Relaxed crystal structures

NaCdIn (P-6m2), relaxed in r2SCAN:
{"group": "P-6m2", "cell": {"a": 5.05, "c": 3.376}, "sites": [["Na", "1a", 0, 0, 0], ["Cd", "1d", "1/3", "2/3", 0.5], ["In", "1f", "2/3", "1/3", 0.5]]}

NaCdSb (P4/nmm), relaxed in r2SCAN:
{"group": "P4/nmm", "origin": 2, "cell": {"a": 4.638, "c": 7.692}, "sites": [["Cd", "2a", 0.75, 0.25, 0], ["Sb", "2c", 0.25, 0.25, 0.2382], ["Na", "2c", 0.25, 0.25, 0.6544]]}

NaMgSb (P4/nmm), relaxed in r2SCAN:
{"group": "P4/nmm", "origin": 2, "cell": {"a": 4.646, "c": 7.629}, "sites": [["Mg", "2a", 0.75, 0.25, 0], ["Sb", "2c", 0.25, 0.25, 0.225], ["Na", "2c", 0.25, 0.25, 0.6411]]}

NaBaSb (P-62m), relaxed in BEEF-vdW:
{"group": "P-62m", "cell": {"a": 8.603, "c": 5.101}, "sites": [["Ba", "3g", 0.5831, 0, 0.5], ["Na", "3f", 0.241, 0, 0], ["Sb", "2c", "1/3", "2/3", 0], ["Sb", "1b", 0, 0, 0.5]]}

NaSrSb (P-62m), relaxed in BEEF-vdW:
{"group": "P-62m", "cell": {"a": 8.336, "c": 4.924}, "sites": [["Sr", "3g", 0.5834, 0, 0.5], ["Na", "3f", 0.2414, 0, 0], ["Sb", "2c", "1/3", "2/3", 0], ["Sb", "1b", 0, 0, 0.5]]}

NaLaSb (P4/nmm), relaxed in r2SCAN:
{"group": "P4/nmm", "origin": 2, "cell": {"a": 4.568, "c": 8.738}, "sites": [["Na", "2a", 0.75, 0.25, 0], ["Sb", "2c", 0.25, 0.25, 0.2548], ["La", "2c", 0.25, 0.25, 0.6341]]}

NaBaSb (Pnma), relaxed in r2SCAN:
{"group": "Pnma", "cell": {"a": 8.61, "b": 5.119, "c": 9.585}, "sites": [["Ba", "4c", 0.0241, 0.25, 0.692], ["Na", "4c", 0.1427, 0.25, 0.0669], ["Sb", "4c", 0.2627, 0.25, 0.3903]]}

NaBaSb (P4/nmm), relaxed in r2SCAN:
{"group": "P4/nmm", "origin": 2, "cell": {"a": 5.039, "c": 8.403}, "sites": [["Na", "2a", 0.75, 0.25, 0], ["Sb", "2c", 0.25, 0.25, 0.2408], ["Ba", "2c", 0.25, 0.25, 0.6628]]}
